Relaxed surfaces of FePd (P4/mmm)

Miller indices refer to the conventional cell with roughly a = 2.7 Å, c = 3.7 Å. A slab's termination, or an adsorbate's site, needn't be the most stable one. Unless it was free, the lattice is the bulk crystal's, which may come from another functional.

A (101) slab with C added as an adsorbate (1 C, 8 Fe and 8 Pd atoms, net moment 25.6 μB), relaxed in RPBE with the first 8 atoms held:
17
Lattice="2.7396 4.689 0 -2.7396 4.689 0 0 0 20.95" pbc="T T F"
Pd -1.37 2.368 5.864
Pd 1.37 2.368 5.864
Fe 0 4.667 6.017
Fe 0 9.356 6.017
Fe 0 3.098 8.04
Fe 0 7.787 8.04
Pd -1.37 5.465 8.147
Pd 1.37 5.465 8.147
Pd -1.37 3.791 10.297
Pd 1.37 3.796 10.304
Fe -0.008 1.476 10.4
Fe 0.008 6.165 10.4
Fe -0.018 4.591 12.473
Fe 0.018 9.279 12.473
Pd 1.37 6.876 12.57
Pd -1.37 7.011 12.635
C -1.37 5.207 13.487

A (101) slab with C added as an adsorbate (1 C, 8 Fe and 8 Pd atoms, net moment 25.3 μB), relaxed in RPBE with the first 8 atoms held:
17
Lattice="2.7396 4.689 0 -2.7396 4.689 0 0 0 20.95" pbc="T T F"
Pd -1.37 2.368 5.864
Pd 1.37 2.368 5.864
Fe 0 4.667 6.017
Fe 0 9.356 6.017
Fe 0 3.098 8.04
Fe 0 7.787 8.04
Pd -1.37 5.465 8.147
Pd 1.37 5.465 8.147
Pd -1.37 3.775 10.274
Pd 1.37 3.762 10.303
Fe 0 1.458 10.415
Fe 0 6.146 10.415
Fe 0.118 4.637 12.444
Fe 2.622 4.637 12.444
Pd -1.37 6.859 12.59
Pd 1.37 6.958 12.624
C -1.37 4.207 13.311

A (101) slab with O added as an adsorbate (8 Fe, 1 O and 8 Pd atoms, net moment 27.6 μB), relaxed in RPBE with the first 8 atoms held:
17
Lattice="2.7396 4.689 0 -2.7396 4.689 0 0 0 20.95" pbc="T T F"
Pd -1.37 2.368 5.864
Pd 1.37 2.368 5.864
Fe 0 4.667 6.017
Fe 0 9.356 6.017
Fe 0 3.098 8.04
Fe 0 7.787 8.04
Pd -1.37 5.465 8.147
Pd 1.37 5.465 8.147
Fe 0.021 1.522 10.324
Pd 1.37 3.84 10.34
Fe -0.021 6.211 10.324
Pd -1.37 3.852 10.363
Pd 1.37 6.691 12.478
Fe 0.021 4.33 12.613
Pd -1.37 6.504 12.585
Fe -0.02 9.018 12.615
O 1.369 3.748 13.744

A (101) slab (8 Fe and 8 Pd atoms, net moment 27.8 μB), relaxed in RPBE with the first 8 atoms held:
16
Lattice="2.7396 4.689 0 -2.7396 4.689 0 0 0 20.95" pbc="T T F"
Pd -1.37 2.368 5.864
Pd 1.37 2.368 5.864
Fe 0 4.667 6.017
Fe 0 9.356 6.017
Fe 0 3.098 8.04
Fe 0 7.787 8.04
Pd -1.37 5.465 8.147
Pd 1.37 5.465 8.147
Pd -1.37 3.802 10.308
Pd 1.37 3.802 10.306
Fe 0 1.48 10.407
Fe 0 6.169 10.407
Fe 0.002 4.594 12.439
Fe -0.002 9.283 12.439
Pd -1.37 6.895 12.583
Pd 1.37 6.898 12.582
